Relaxed structures: In0.8125Ga0.1875As/In0.4375Al0.125Ga0.4375As on InP(001)

Each layer is strained to the substrate's lattice, and an alloy is one quasirandom cell.

A superlattice of the two layers (Al3As48Ga14In31), relaxed in r2SCAN:
96
Lattice="8.3226 0 0 0 8.3226 0 0 0 35.7917" pbc="T T T"
Ga 4.161 4.209 0.847
In 4.167 8.283 0.805
In 8.309 4.2 0.863
In 8.308 8.271 0.857
As 2.178 4.17 2.276
As 6.135 4.277 2.337
As 6.21 8.197 2.438
As 2.1 8.321 2.374
In 6.201 2.107 3.834
In 2.126 2.117 3.875
In 2.114 6.211 3.888
Ga 6.191 6.201 3.881
As 8.217 6.224 5.285
As 8.315 2.083 5.357
As 4.252 6.146 5.41
As 4.175 2.175 5.481
Ga 4.184 4.175 6.897
In 8.306 4.173 6.896
In 4.179 8.305 6.904
In 8.301 8.298 6.895
As 2.184 4.173 8.338
As 6.143 4.161 8.368
As 6.232 0 8.483
As 2.089 8.316 8.452
In 2.129 2.118 9.984
In 6.203 2.117 9.99
In 2.128 6.209 9.981
In 6.2 6.206 9.986
As 8.317 2.084 11.501
As 0.001 6.234 11.48
As 4.178 2.168 11.64
As 4.166 6.157 11.621
In 8.299 4.171 13.048
Ga 4.184 4.176 13.065
In 4.184 8.312 13.116
In 8.293 8.307 13.064
As 2.174 4.161 14.455
As 2.061 0.01 14.616
As 6.152 4.238 14.561
As 6.254 8.233 14.721
In 2.096 2.144 16.097
In 6.232 2.129 16.138
In 2.09 6.189 16.083
Ga 6.228 6.18 16.085
As 8.226 6.115 17.54
As 4.255 6.155 17.558
As 0.023 2.197 17.68
As 4.143 2.171 17.698
In 0.003 8.276 19.048
Ga 4.167 4.208 19.053
Al 8.318 4.199 19.077
In 4.164 8.281 19.094
As 6.228 4.173 20.41
As 2.098 4.279 20.446
As 6.256 0.004 20.614
As 2.072 8.211 20.647
In 2.102 2.137 22.009
Ga 2.1 6.187 22.026
In 6.215 2.149 22.068
In 6.219 6.188 22.073
As 0.116 6.133 23.465
As 0.014 2.19 23.569
As 4.043 6.227 23.553
As 4.14 2.083 23.657
Ga 0.044 4.194 24.95
Ga 4.123 4.186 24.959
In 0.034 8.292 24.957
Ga 4.113 8.287 24.978
As 6.248 4.27 26.247
As 2.081 4.164 26.362
As 6.143 8.219 26.376
As 2.166 0.004 26.489
Ga 2.097 2.133 27.786
In 6.231 2.13 27.773
Ga 2.096 6.197 27.773
Al 6.228 6.196 27.759
As 4.161 6.129 29.129
As 0.001 6.157 29.108
As 0.112 2.163 29.223
As 4.055 2.188 29.244
Al 0.038 4.196 30.604
Ga 4.115 4.198 30.643
In 4.117 8.285 30.626
In 0.052 8.285 30.665
As 6.249 4.166 31.906
As 6.226 0.009 32.127
As 2.066 4.264 32.06
As 2.108 8.223 32.279
In 2.097 2.144 33.648
In 6.222 2.156 33.586
Ga 2.096 6.18 33.626
In 6.226 6.181 33.577
As 0.084 6.22 35.023
As 4.079 6.123 35.093
As 8.293 2.087 35.153
As 4.19 2.205 35.224
